Relaxed structures from a DFT study of CCCHO adsorbed on Mo(321)

They can include metastable forms and reference structures, such as a clean host or a free molecule. Learned potentials proposed many of the starting structures, and made any amorphous part.

A slab (C3HMo66O), relaxed in rev-vdW-DF2 with the first 30 atoms held:
71
Lattice="9.9571 0 0 -1.9914 11.1768 0 0 0 25" pbc="T T F"
Mo 0 0 6
Mo 7.966 1.863 6
Mo 5.974 3.726 6
Mo 3.983 5.588 6
Mo 1.991 7.451 6
Mo 0 9.314 6
Mo 2.987 0.532 6.841
Mo 0.996 2.395 6.841
Mo 8.961 4.258 6.841
Mo 6.97 6.121 6.841
Mo 4.978 7.983 6.841
Mo 2.987 9.846 6.841
Mo 5.974 1.065 7.683
Mo 3.983 2.927 7.683
Mo 1.991 4.79 7.683
Mo 0 6.653 7.683
Mo 7.966 8.516 7.683
Mo 5.974 10.379 7.683
Mo 8.961 1.597 8.525
Mo 6.97 3.46 8.525
Mo 4.978 5.322 8.525
Mo 2.987 7.185 8.525
Mo 0.996 9.048 8.525
Mo -0.996 10.911 8.525
Mo 3.983 0.266 9.366
Mo 1.991 2.129 9.366
Mo 0 3.992 9.366
Mo 7.966 5.854 9.366
Mo 5.974 7.717 9.366
Mo 3.983 9.58 9.366
Mo 6.996 0.793 10.225
Mo 4.999 2.658 10.207
Mo 3.001 4.513 10.215
Mo 1.009 6.373 10.201
Mo -0.979 8.25 10.22
Mo 6.99 10.107 10.208
Mo 0.038 1.304 11.091
Mo 8.022 3.171 11.079
Mo 6.017 5.022 11.071
Mo 4.018 6.883 11.05
Mo 2.035 8.76 11.065
Mo 0.044 10.63 11.072
Mo 3.024 1.83 11.924
Mo 1.022 3.707 11.927
Mo -0.974 5.586 11.944
Mo 6.975 7.435 11.854
Mo 5.007 9.291 11.894
Mo 3.05 11.165 11.881
Mo 0.041 7.957 12.728
Mo 7.985 0.531 12.774
Mo 5.999 2.389 12.768
Mo 3.992 4.235 12.759
Mo 2 6.102 12.775
Mo 7.947 9.83 12.763
Mo 8.953 2.968 13.505
Mo 6.921 4.769 13.483
Mo 4.981 6.648 13.477
Mo 3.009 8.5 13.454
Mo 0.988 10.361 13.526
Mo 0.971 1.104 13.629
Mo 4.012 1.578 14.218
Mo 1.98 3.472 14.244
Mo 5.899 8.999 14.237
Mo 3.94 10.895 14.203
Mo 0.032 5.413 14.308
Mo 7.87 7.203 14.284
C -0.878 10.425 14.535
C -0.529 9.043 14.689
O -0.532 6.838 15.771
C -0.803 8.188 15.808
H -1.143 8.563 16.779

A slab (C3HMo66O), relaxed in rev-vdW-DF2 with the first 30 atoms held:
71
Lattice="9.9571 0 0 -1.9914 11.1768 0 0 0 25" pbc="T T F"
Mo 0 0 6
Mo 7.966 1.863 6
Mo 5.974 3.726 6
Mo 3.983 5.588 6
Mo 1.991 7.451 6
Mo 0 9.314 6
Mo 2.987 0.532 6.841
Mo 0.996 2.395 6.841
Mo 8.961 4.258 6.841
Mo 6.97 6.121 6.841
Mo 4.978 7.983 6.841
Mo 2.987 9.846 6.841
Mo 5.974 1.065 7.683
Mo 3.983 2.927 7.683
Mo 1.991 4.79 7.683
Mo 0 6.653 7.683
Mo 7.966 8.516 7.683
Mo 5.974 10.379 7.683
Mo 8.961 1.597 8.525
Mo 6.97 3.46 8.525
Mo 4.978 5.322 8.525
Mo 2.987 7.185 8.525
Mo 0.996 9.048 8.525
Mo -0.996 10.911 8.525
Mo 3.983 0.266 9.366
Mo 1.991 2.129 9.366
Mo 0 3.992 9.366
Mo 7.966 5.854 9.366
Mo 5.974 7.717 9.366
Mo 3.983 9.58 9.366
Mo 6.988 0.796 10.225
Mo 5.004 2.658 10.211
Mo 3.003 4.522 10.209
Mo 1.017 6.383 10.212
Mo -0.99 8.253 10.224
Mo 6.983 10.098 10.196
Mo 0.041 1.291 11.079
Mo 8.014 3.165 11.067
Mo 6.02 5.026 11.064
Mo 4.021 6.897 11.078
Mo 2.032 8.772 11.069
Mo 0.042 10.624 11.069
Mo 3.029 1.837 11.914
Mo 1.036 3.716 11.91
Mo -0.969 5.564 11.905
Mo 6.984 7.432 11.923
Mo 5.004 9.315 11.884
Mo 3.05 11.168 11.879
Mo 0.066 7.909 12.736
Mo 8.004 0.515 12.762
Mo 5.991 2.387 12.778
Mo 4.006 4.243 12.753
Mo 2.02 6.113 12.771
Mo 7.985 9.817 12.796
Mo 4.958 6.66 13.449
Mo 8.946 2.935 13.488
Mo 6.939 4.769 13.48
Mo 2.971 8.553 13.483
Mo 0.985 1.154 13.566
Mo 0.964 10.383 13.55
Mo 3.986 1.594 14.213
Mo 2.002 3.486 14.227
Mo -0.065 5.335 14.242
Mo 3.978 10.87 14.228
Mo 7.988 7.127 14.29
Mo 5.87 9.113 14.308
C -0.824 10.443 14.577
C 8.18 9.489 14.947
O 6.721 7.889 15.884
C 7.784 8.746 16.054
H 8.2 8.838 17.063

A slab (C3HMo66O), relaxed in rev-vdW-DF2 with the first 30 atoms held:
71
Lattice="9.9571 0 0 -1.9914 11.1768 0 0 0 25" pbc="T T F"
Mo 0 0 6
Mo 7.966 1.863 6
Mo 5.974 3.726 6
Mo 3.983 5.588 6
Mo 1.991 7.451 6
Mo 0 9.314 6
Mo 2.987 0.532 6.841
Mo 0.996 2.395 6.841
Mo 8.961 4.258 6.841
Mo 6.97 6.121 6.841
Mo 4.978 7.983 6.841
Mo 2.987 9.846 6.841
Mo 5.974 1.065 7.683
Mo 3.983 2.927 7.683
Mo 1.991 4.79 7.683
Mo 0 6.653 7.683
Mo 7.966 8.516 7.683
Mo 5.974 10.379 7.683
Mo 8.961 1.597 8.525
Mo 6.97 3.46 8.525
Mo 4.978 5.322 8.525
Mo 2.987 7.185 8.525
Mo 0.996 9.048 8.525
Mo -0.996 10.911 8.525
Mo 3.983 0.266 9.366
Mo 1.991 2.129 9.366
Mo 0 3.992 9.366
Mo 7.966 5.854 9.366
Mo 5.974 7.717 9.366
Mo 3.983 9.58 9.366
Mo 6.983 0.803 10.217
Mo 5.002 2.663 10.219
Mo 3.011 4.516 10.221
Mo 1.024 6.369 10.209
Mo -0.987 8.243 10.219
Mo 6.973 10.109 10.17
Mo 0.035 1.298 11.074
Mo 8.012 3.172 11.064
Mo 6.019 5.035 11.078
Mo 4.035 6.893 11.075
Mo 2.037 8.765 11.061
Mo 0.044 10.623 11.066
Mo 5.013 0.009 11.9
Mo 3.016 1.825 11.929
Mo 1.04 3.686 11.919
Mo -0.963 5.552 11.915
Mo 6.983 7.444 11.94
Mo 4.983 9.336 11.855
Mo 7.963 0.542 12.743
Mo 0.088 7.901 12.746
Mo 7.944 9.847 12.688
Mo 5.986 2.425 12.786
Mo 4.006 4.256 12.773
Mo 2.039 6.095 12.78
Mo 8.943 2.923 13.494
Mo 6.934 4.809 13.499
Mo 4.989 6.658 13.489
Mo 3.031 8.552 13.461
Mo 0.941 10.355 13.544
Mo 0.945 1.06 13.604
Mo 3.949 1.587 14.23
Mo 1.991 3.439 14.236
Mo -0.031 5.279 14.223
Mo 3.966 10.915 14.236
Mo 8.06 7.307 14.306
C -0.655 9.118 14.285
Mo 5.926 9.186 14.336
C -1.309 10.309 14.785
C 7.55 9.961 15.688
O 7.284 8.592 15.828
H 7.224 10.578 16.53

A slab (C3HMo66O), relaxed in rev-vdW-DF2 with the first 30 atoms held:
71
Lattice="9.9571 0 0 -1.9914 11.1768 0 0 0 25" pbc="T T F"
Mo 0 0 6
Mo 7.966 1.863 6
Mo 5.974 3.726 6
Mo 3.983 5.588 6
Mo 1.991 7.451 6
Mo 0 9.314 6
Mo 2.987 0.532 6.841
Mo 0.996 2.395 6.841
Mo 8.961 4.258 6.841
Mo 6.97 6.121 6.841
Mo 4.978 7.983 6.841
Mo 2.987 9.846 6.841
Mo 5.974 1.065 7.683
Mo 3.983 2.927 7.683
Mo 1.991 4.79 7.683
Mo 0 6.653 7.683
Mo 7.966 8.516 7.683
Mo 5.974 10.379 7.683
Mo 8.961 1.597 8.525
Mo 6.97 3.46 8.525
Mo 4.978 5.322 8.525
Mo 2.987 7.185 8.525
Mo 0.996 9.048 8.525
Mo -0.996 10.911 8.525
Mo 3.983 0.266 9.366
Mo 1.991 2.129 9.366
Mo 0 3.992 9.366
Mo 7.966 5.854 9.366
Mo 5.974 7.717 9.366
Mo 3.983 9.58 9.366
Mo 6.989 0.795 10.205
Mo 4.989 2.659 10.206
Mo 3.004 4.53 10.214
Mo 1.008 6.388 10.245
Mo -0.981 8.237 10.198
Mo 6.992 10.107 10.219
Mo 0.045 1.305 11.061
Mo 7.997 3.163 11.059
Mo 6.01 5.036 11.063
Mo 4.015 6.909 11.084
Mo 2.039 8.767 11.077
Mo 0.025 10.613 11.079
Mo 3.023 1.871 11.899
Mo 1.029 3.7 11.902
Mo -0.982 5.559 11.886
Mo 6.998 7.44 11.877
Mo 5.042 9.301 11.89
Mo 3.027 11.149 11.909
Mo 5.988 2.383 12.744
Mo 7.976 0.517 12.772
Mo 4.013 4.259 12.766
Mo 2.049 6.089 12.804
Mo -0.018 7.943 12.786
Mo 7.97 9.817 12.77
Mo 0.945 1.116 13.503
Mo 8.893 2.908 13.491
Mo 6.969 4.81 13.47
Mo 5.038 6.654 13.478
Mo 2.956 8.518 13.554
Mo 0.939 10.516 13.556
Mo 3.974 1.646 14.231
Mo 1.954 3.416 14.244
Mo 5.986 9.002 14.218
Mo 3.986 10.916 14.202
Mo -0.035 5.189 14.277
Mo 7.955 7.187 14.35
C 1.044 8.778 14.513
C 1.348 7.427 14.693
C 0.779 6.549 15.713
O -0.618 6.601 15.827
H 1.314 6.262 16.623

A slab (C3HMo66O), relaxed in rev-vdW-DF2 with the first 30 atoms held:
71
Lattice="9.9571 0 0 -1.9914 11.1768 0 0 0 25" pbc="T T F"
Mo 0 0 6
Mo 7.966 1.863 6
Mo 5.974 3.726 6
Mo 3.983 5.588 6
Mo 1.991 7.451 6
Mo 0 9.314 6
Mo 2.987 0.532 6.841
Mo 0.996 2.395 6.841
Mo 8.961 4.258 6.841
Mo 6.97 6.121 6.841
Mo 4.978 7.983 6.841
Mo 2.987 9.846 6.841
Mo 5.974 1.065 7.683
Mo 3.983 2.927 7.683
Mo 1.991 4.79 7.683
Mo 0 6.653 7.683
Mo 7.966 8.516 7.683
Mo 5.974 10.379 7.683
Mo 8.961 1.597 8.525
Mo 6.97 3.46 8.525
Mo 4.978 5.322 8.525
Mo 2.987 7.185 8.525
Mo 0.996 9.048 8.525
Mo -0.996 10.911 8.525
Mo 3.983 0.266 9.366
Mo 1.991 2.129 9.366
Mo 0 3.992 9.366
Mo 7.966 5.854 9.366
Mo 5.974 7.717 9.366
Mo 3.983 9.58 9.366
Mo 6.987 0.795 10.213
Mo 5.002 2.653 10.216
Mo 3.017 4.507 10.21
Mo 1.013 6.385 10.22
Mo -0.982 8.244 10.191
Mo 6.984 10.107 10.223
Mo 0.035 1.31 11.059
Mo 8.006 3.167 11.073
Mo 6.021 5.032 11.076
Mo 4.031 6.907 11.07
Mo 2.022 8.779 11.087
Mo 0.036 10.624 11.074
Mo 3.029 1.81 11.91
Mo 1.037 3.685 11.901
Mo -0.959 5.574 11.916
Mo 6.994 7.449 11.9
Mo 5.022 9.31 11.891
Mo 3.032 11.14 11.921
Mo 2.07 6.043 12.744
Mo 0.006 8.006 12.715
Mo 7.966 9.853 12.726
Mo 7.98 0.545 12.784
Mo 5.997 2.385 12.768
Mo 4.029 4.225 12.783
Mo 0.95 1.093 13.474
Mo 8.93 2.933 13.493
Mo 6.99 4.812 13.497
Mo 4.99 6.674 13.476
Mo 2.899 8.496 13.558
Mo 0.887 10.435 13.721
Mo 3.971 1.568 14.219
Mo 1.956 3.42 14.229
Mo 0.073 5.38 14.243
Mo 5.93 9.035 14.231
Mo 3.969 10.868 14.224
C 1.331 7.302 14.336
Mo 7.884 7.28 14.272
C 0.083 7.386 15.059
O 0.222 9.716 15.487
C -0.305 8.552 15.781
H -0.899 8.499 16.705
